Relaxed crystal structures

CaNiN (P42/mmc), relaxed in PBEsol:
{"group": "P4_2/mmc", "cell": {"a": 3.509, "c": 6.976}, "sites": [["Ca", "2e", 0, 0, 0.25], ["Ni", "2b", 0.5, 0.5, 0], ["N", "2c", 0, 0.5, 0]]}

Li5NiN2 (P6/mmm), relaxed in r2SCAN:
{"group": "P6/mmm", "cell": {"a": 3.681, "c": 7.366}, "sites": [["Ni", "1a", 0, 0, 0], ["Li", "1b", 0, 0, 0.5], ["Li", "4h", "1/3", "2/3", 0.2174], ["N", "2e", 0, 0, 0.2434]]}

Ca2NiCoN2 (P42/mnm), relaxed in PBEsol:
{"group": "P4_2/mnm", "cell": {"a": 4.932, "c": 7.038}, "sites": [["Ca", "4d", 0, 0.5, 0.25], ["Ni", "2a", 0, 0, 0], ["Co", "2b", 0, 0, 0.5], ["N", "4f", 0.2527, 0.2527, 0]]}

SrLa3Ni2N4 (Amm2), relaxed in PBEsol:
{"group": "Amm2", "cell": {"a": 5.267, "b": 5.284, "c": 11.976}, "sites": [["Sr", "2a", 0, 0, 0.348], ["La", "2a", 0, 0, 0.6383], ["La", "2b", 0.5, 0, 0.85], ["La", "2b", 0.5, 0, 0.1439], ["Ni", "2a", 0, 0, -0.0124], ["Ni", "2b", 0.5, 0, 0.4958], ["N", "2a", 0, 0, 0.1368], ["N", "2a", 0, 0, 0.8359], ["N", "2b", 0.5, 0, 0.6507], ["N", "2b", 0.5, 0, 0.3436]]}

SrLa5Ni2N6 (P4mm), relaxed in r2SCAN:
{"group": "P4mm", "cell": {"a": 5.331, "c": 8.716}, "sites": [["Sr", "1a", 0, 0, 0.207], ["La", "1b", 0.5, 0.5, 0.2064], ["La", "1a", 0, 0, 0.7921], ["La", "1b", 0.5, 0.5, 0.7914], ["La", "2c", 0.5, 0, 0.4987], ["Ni", "2c", 0.5, 0, -0.0018], ["N", "2c", 0.5, 0, 0.2049], ["N", "2c", 0.5, 0, 0.7864], ["N", "1a", 0, 0, 0.5205], ["N", "1b", 0.5, 0.5, 0.4947]]}

CaY5Ni2N6 (P4mm), relaxed in PBEsol:
{"group": "P4mm", "cell": {"a": 4.863, "c": 8.372}, "sites": [["Ca", "1a", 0, 0, 0.205], ["Y", "1b", 0.5, 0.5, 0.2054], ["Y", "1a", 0, 0, 0.7738], ["Y", "1b", 0.5, 0.5, 0.7715], ["Y", "2c", 0.5, 0, 0.4876], ["Ni", "2c", 0.5, 0, -0.0092], ["N", "2c", 0.5, 0, 0.2074], ["N", "2c", 0.5, 0, 0.7704], ["N", "1a", 0, 0, 0.5028], ["N", "1b", 0.5, 0.5, 0.4886]]}

Ca2La7Ni3N9 (C2/m), relaxed in r2SCAN:
{"group": "C2/m", "cell": {"a": 15.792, "b": 5.265, "c": 8.716, "beta": 89.86}, "sites": [["Ca", "4i", 0.1662, 0, 0.2191], ["La", "4i", 0.5047, 0, 0.2066], ["La", "4i", 0.83, 0, 0.2016], ["La", "2c", 0, 0, 0.5], ["La", "4i", 0.3319, 0, 0.4978], ["Ni", "2a", 0, 0, 0], ["Ni", "4i", 0.3335, 0, -0.0039], ["N", "4i", 1.0021, 0, 0.2092], ["N", "4i", 0.3319, 0, 0.2033], ["N", "4i", 0.6663, 0, 0.2143], ["N", "2d", 0, 0.5, 0.5], ["N", "4i", 0.1674, 0, 0.5193]]}

Ca2La6YNi3N9 (C2/m), relaxed in r2SCAN:
{"group": "C2/m", "cell": {"a": 15.676, "b": 5.218, "c": 8.624, "beta": 90.1}, "sites": [["Ca", "4i", 0.164, 0, 0.2209], ["La", "4i", 0.5044, 0, 0.2083], ["La", "4i", 0.8329, 0, 0.2024], ["Y", "2c", 0, 0, 0.5], ["La", "4i", 0.3332, 0, 0.4986], ["Ni", "2a", 0, 0, 0], ["Ni", "4i", 0.3328, 0, -0.0034], ["N", "4i", 0.0019, 0, 0.2161], ["N", "4i", 0.3311, 0, 0.2054], ["N", "4i", 0.667, 0, 0.2144], ["N", "2d", 0, 0.5, 0.5], ["N", "4i", 0.1583, 0, 0.5157]]}

Ca3La12Ni5N15 (P2), relaxed in r2SCAN:
{"group": "P2", "cell": {"a": 8.332, "b": 8.717, "c": 8.332, "beta": 89.99}, "sites": [["Ca", "2e", 0.1958, 0.219, 0.5986], ["Ca", "1a", 0, 0.7827, 0], ["La", "1a", 0, 0.2047, 0], ["La", "2e", 0.405, 0.2108, 0.2056], ["La", "2e", 0.1991, 0.7999, 0.608], ["La", "2e", 0.3934, 0.7965, 0.1951], ["La", "1d", 0.5, 0.5053, 0.5], ["La", "2e", 0.2964, 0.501, 0.8987], ["La", "2e", 0.0979, 0.502, 0.3023], ["Ni", "1d", 0.5, 0.0054, 0.5], ["Ni", "2e", 0.2995, 0.0005, 0.8995], ["Ni", "2e", 0.0996, 0.0022, 0.2996], ["N", "1d", 0.5, 0.2138, 0.5], ["N", "2e", 0.3005, 0.2092, 0.899], ["N", "2e", 0.0994, 0.2079, 0.3032], ["N", "1d", 0.5, 0.7957, 0.5], ["N", "2e", 0.2985, 0.7875, 0.9013], ["N", "2e", 0.1002, 0.7918, 0.2977], ["N", "1a", 0, 0.482, 0], ["N", "2e", 0.1988, 0.5185, 0.599], ["N", "2e", 0.399, 0.4997, 0.201]]}

SrLa5Ni2N6 (P4/mmm), relaxed in r2SCAN:
{"group": "P4/mmm", "cell": {"a": 3.771, "c": 17.47}, "sites": [["Sr", "1c", 0.5, 0.5, 0], ["N", "1a", 0, 0, 0], ["Ni", "2g", 0, 0, 0.1007], ["N", "2g", 0, 0, 0.2063], ["La", "2h", 0.5, 0.5, 0.2042], ["La", "2g", 0, 0, 0.3499], ["N", "2h", 0.5, 0.5, 0.3457], ["La", "1d", 0.5, 0.5, 0.5], ["N", "1b", 0, 0, 0.5]]}

SrLa5Ni2N6 (P4/nmm), relaxed in r2SCAN:
{"group": "P4/nmm", "origin": 2, "cell": {"a": 7.545, "c": 8.715}, "sites": [["Sr", "2c", 0.25, 0.25, 0.2074], ["La", "2c", 0.25, 0.25, 0.7919], ["La", "4f", 0.75, 0.25, 0.2079], ["La", "4e", 0, 0, 0.5], ["Ni", "4d", 0, 0, 0], ["N", "8j", -0.0045, -0.0045, 0.2094], ["N", "2c", 0.25, 0.25, 0.5175], ["N", "2b", 0.75, 0.25, 0.5]]}
